Relaxed structures: Fm-3m BaF2(111) on P-3m1 Ag2BaS2(0001)

1 cell of BaF2(111) on 1 of Ag2BaS2(0001), with [1-10] along [11-20]; the film is strained by +0.0% and +0.0% in the plane and +0.1% along its normal. The learned potential PET-MAD placed the film on the substrate, for up to three pairs of terminations. DFT then relaxed up to 6 Å on each side of the interface, with the rest of the substrate held and the rest of the film rigid, and the same atoms of each slab alone.

The interface (8 Ag, 10 Ba, 12 F and 8 S atoms), relaxed in r2SCAN+rVV10:
38
Lattice="4.3526 0 0 -2.1763 3.7695 0 0 0 61.44" pbc="T T F"
Ag 2.178 1.256 6.613
S 0.001 2.513 7.085
Ba 0.002 0 9.014
S 2.179 1.255 10.857
Ag 0 2.513 11.741
Ag 2.176 1.256 13.521
S 0 2.513 14.389
Ba 0 0 16.233
S 2.176 1.256 18.076
Ag 0 2.513 18.944
Ag 2.176 1.256 20.724
S 0 2.513 21.592
Ba 0 0 23.436
S 2.176 1.256 25.279
Ag 0 2.513 26.147
Ag 2.176 1.256 27.927
S -0.002 2.514 28.801
Ba 4.348 0.003 30.643
S 2.168 1.262 32.589
Ag -0.005 2.516 33.068
F -0.028 2.532 35.458
Ba 2.149 1.276 36.165
F 4.324 0.02 37.071
F 2.146 1.278 38.815
Ba 4.322 0.022 39.715
F -0.031 2.535 40.613
F 4.322 0.022 42.392
Ba -0.031 2.535 43.281
F 2.146 1.278 44.17
F -0.031 2.535 45.949
Ba 2.146 1.278 46.838
F 4.322 0.022 47.728
F 2.146 1.278 49.506
Ba 4.317 0.021 50.406
F -0.03 2.537 51.316
F 4.321 0.018 53.053
Ba -0.034 2.53 53.96
F 2.146 1.277 54.785

The strained slab of Fm-3m BaF2(111) alone (6 Ba and 12 F atoms), relaxed in r2SCAN+rVV10:
18
Lattice="4.3526 0 0 -2.1763 3.7695 0 0 0 33.6" pbc="T T F"
F -0.033 2.539 7.075
Ba 2.141 1.287 7.9
F 4.314 0.031 8.808
F 2.137 1.291 10.545
Ba 4.31 0.035 11.454
F -0.039 2.546 12.353
F 4.314 0.033 14.132
Ba -0.039 2.546 15.021
F 2.138 1.29 15.91
F -0.039 2.546 17.689
Ba 2.138 1.29 18.578
F 4.314 0.033 19.467
F 2.138 1.29 21.246
Ba 4.31 0.033 22.146
F -0.038 2.548 23.055
F 4.313 0.03 24.792
Ba -0.042 2.541 25.7
F 2.138 1.288 26.525
